Relaxed structures from a DFT study of BHOC(CF3)(CHC(CF3)(O)) adsorbed on Rh(111)

They can include metastable forms and reference structures, such as a clean host or a free molecule. Learned potentials proposed many of the starting structures, and made any amorphous part.

A slab (BC5F6H2O2Rh100), relaxed in rev-vdW-DF2 with the first 50 atoms held:
116
Lattice="13.4753 0 0 -6.7377 11.67 0 0 0 25" pbc="T T F"
Rh 0 1.556 6
Rh 2.695 1.556 6
Rh 5.39 1.556 6
Rh 8.085 1.556 6
Rh 10.78 1.556 6
Rh -1.347 3.89 6
Rh 1.348 3.89 6
Rh 4.043 3.89 6
Rh 6.738 3.89 6
Rh 9.433 3.89 6
Rh -2.695 6.224 6
Rh 0 6.224 6
Rh 2.695 6.224 6
Rh 5.39 6.224 6
Rh 8.085 6.224 6
Rh -4.043 8.558 6
Rh -1.347 8.558 6
Rh 1.348 8.558 6
Rh 4.043 8.558 6
Rh 6.738 8.558 6
Rh -5.39 10.892 6
Rh -2.695 10.892 6
Rh 0 10.892 6
Rh 2.695 10.892 6
Rh 5.39 10.892 6
Rh 1.348 0.778 8.2
Rh 4.043 0.778 8.2
Rh 6.738 0.778 8.2
Rh 9.433 0.778 8.2
Rh 12.128 0.778 8.2
Rh 0 3.112 8.2
Rh 2.695 3.112 8.2
Rh 5.39 3.112 8.2
Rh 8.085 3.112 8.2
Rh 10.78 3.112 8.2
Rh -1.347 5.446 8.2
Rh 1.348 5.446 8.2
Rh 4.043 5.446 8.2
Rh 6.738 5.446 8.2
Rh 9.433 5.446 8.2
Rh -2.695 7.78 8.2
Rh 0 7.78 8.2
Rh 2.695 7.78 8.2
Rh 5.39 7.78 8.2
Rh 8.085 7.78 8.2
Rh -4.043 10.114 8.2
Rh -1.347 10.114 8.2
Rh 1.348 10.114 8.2
Rh 4.043 10.114 8.2
Rh 6.738 10.114 8.2
Rh -2.683 4.668 10.334
Rh 1.357 11.667 10.336
Rh 2.697 0 10.356
Rh 5.396 0.008 10.359
Rh 10.776 0.019 10.388
Rh 13.471 0.002 10.361
Rh 1.344 2.33 10.361
Rh 4.048 2.336 10.362
Rh 12.108 2.326 10.389
Rh 6.736 2.367 10.381
Rh 9.422 2.362 10.377
Rh 0 4.661 10.357
Rh 2.706 4.664 10.362
Rh 5.41 4.661 10.392
Rh 8.076 4.669 10.365
Rh -1.374 6.984 10.401
Rh 1.347 6.996 10.355
Rh 4.051 6.995 10.363
Rh 6.736 7 10.353
Rh 9.421 6.996 10.366
Rh -2.697 9.332 10.357
Rh -0.004 9.326 10.354
Rh 2.696 9.339 10.357
Rh 5.388 9.34 10.362
Rh 8.084 9.333 10.356
Rh 0.012 1.548 12.532
Rh 2.695 1.549 12.528
Rh 5.376 1.544 12.538
Rh 8.023 1.487 12.509
Rh -1.283 3.89 12.518
Rh 1.372 3.888 12.53
Rh 4.053 3.879 12.54
Rh 9.492 3.933 12.539
Rh 0.024 6.225 12.529
Rh 2.698 6.221 12.528
Rh 5.377 6.232 12.521
Rh 1.347 8.547 12.525
Rh 4.043 8.548 12.527
Rh -4.036 8.595 12.52
Rh -1.349 8.556 12.527
Rh 6.734 8.569 12.524
Rh 2.687 10.849 12.527
Rh -5.388 10.894 12.525
Rh -2.691 10.892 12.526
Rh -0.002 10.867 12.527
Rh 5.393 10.884 12.533
Rh -2.674 6.212 12.597
Rh 8.07 6.272 12.581
Rh 10.776 1.536 12.681
Rh 6.777 3.864 12.839
B 9.274 2.349 13.954
H 10.497 1.704 14.342
O 9.816 5.187 14.308
C 8.587 5.757 14.532
C 7.4 4.894 14.714
C 7.375 3.463 14.861
O 8.56 2.725 15.081
H 6.539 5.421 15.133
F -3.83 7.78 15.303
F 6.032 1.588 15.5
C 8.665 6.884 15.573
F 5.136 3.577 15.691
F 7.497 7.566 15.669
C 6.299 2.888 15.78
F 8.932 6.365 16.796
F 6.703 2.942 17.069

A slab (BC5F6H2O2Rh100), relaxed in rev-vdW-DF2 with the first 50 atoms held:
116
Lattice="13.4753 0 0 -6.7377 11.67 0 0 0 25" pbc="T T F"
Rh 0 1.556 6
Rh 2.695 1.556 6
Rh 5.39 1.556 6
Rh 8.085 1.556 6
Rh 10.78 1.556 6
Rh -1.347 3.89 6
Rh 1.348 3.89 6
Rh 4.043 3.89 6
Rh 6.738 3.89 6
Rh 9.433 3.89 6
Rh -2.695 6.224 6
Rh 0 6.224 6
Rh 2.695 6.224 6
Rh 5.39 6.224 6
Rh 8.085 6.224 6
Rh -4.043 8.558 6
Rh -1.347 8.558 6
Rh 1.348 8.558 6
Rh 4.043 8.558 6
Rh 6.738 8.558 6
Rh -5.39 10.892 6
Rh -2.695 10.892 6
Rh 0 10.892 6
Rh 2.695 10.892 6
Rh 5.39 10.892 6
Rh 1.348 0.778 8.2
Rh 4.043 0.778 8.2
Rh 6.738 0.778 8.2
Rh 9.433 0.778 8.2
Rh 12.128 0.778 8.2
Rh 0 3.112 8.2
Rh 2.695 3.112 8.2
Rh 5.39 3.112 8.2
Rh 8.085 3.112 8.2
Rh 10.78 3.112 8.2
Rh -1.347 5.446 8.2
Rh 1.348 5.446 8.2
Rh 4.043 5.446 8.2
Rh 6.738 5.446 8.2
Rh 9.433 5.446 8.2
Rh -2.695 7.78 8.2
Rh 0 7.78 8.2
Rh 2.695 7.78 8.2
Rh 5.39 7.78 8.2
Rh 8.085 7.78 8.2
Rh -4.043 10.114 8.2
Rh -1.347 10.114 8.2
Rh 1.348 10.114 8.2
Rh 4.043 10.114 8.2
Rh 6.738 10.114 8.2
Rh 4.034 2.346 10.329
Rh 6.734 2.319 10.346
Rh 9.435 2.346 10.337
Rh 0.008 0.002 10.359
Rh 10.775 0.002 10.359
Rh -1.344 2.336 10.352
Rh 1.35 2.331 10.358
Rh -2.698 4.674 10.357
Rh -0.001 4.677 10.356
Rh 2.698 4.671 10.359
Rh 5.406 4.655 10.39
Rh 8.068 4.655 10.387
Rh -1.349 7.028 10.388
Rh 1.344 7.015 10.363
Rh 4.046 6.997 10.363
Rh 6.737 6.999 10.359
Rh 9.43 7.003 10.361
Rh -5.386 9.339 10.357
Rh -2.694 9.347 10.379
Rh -0.02 9.344 10.404
Rh 2.688 9.337 10.36
Rh 5.389 9.338 10.355
Rh -4.017 11.658 10.396
Rh -1.343 11.655 10.363
Rh 1.331 11.659 10.362
Rh 8.171 1.532 12.514
Rh -0.003 1.557 12.525
Rh 2.678 1.568 12.529
Rh 5.3 1.556 12.485
Rh 10.801 1.562 12.525
Rh -1.339 3.888 12.525
Rh 1.339 3.891 12.528
Rh 4.009 3.907 12.524
Rh 9.466 3.903 12.524
Rh -2.693 6.213 12.523
Rh 0.011 6.215 12.527
Rh 2.691 6.23 12.53
Rh 5.39 6.225 12.534
Rh 8.082 6.219 12.533
Rh -4.082 8.541 12.519
Rh 1.363 8.563 12.534
Rh 4.046 8.555 12.526
Rh 6.726 8.556 12.523
Rh -5.409 10.893 12.527
Rh 2.717 10.886 12.528
Rh 5.398 10.893 12.527
Rh -1.35 8.552 12.595
Rh 6.742 3.865 12.69
Rh 0.036 10.962 12.669
Rh -2.686 10.893 12.781
B 6.709 2.124 13.937
H 6.759 3.502 14.345
O -1.77 8.805 14.572
C -1.768 11.256 14.743
C -0.299 11.525 14.675
C -2.39 9.957 14.769
O 6.659 1.26 15.008
H 4.398 0.39 15.22
F -4.384 8.742 15.316
F 0.661 9.458 15.5
F 1.875 11.262 15.622
C -3.624 9.81 15.675
C 0.604 10.792 15.688
F -4.424 10.904 15.671
F -3.224 9.604 16.949
F 0.162 11 16.955
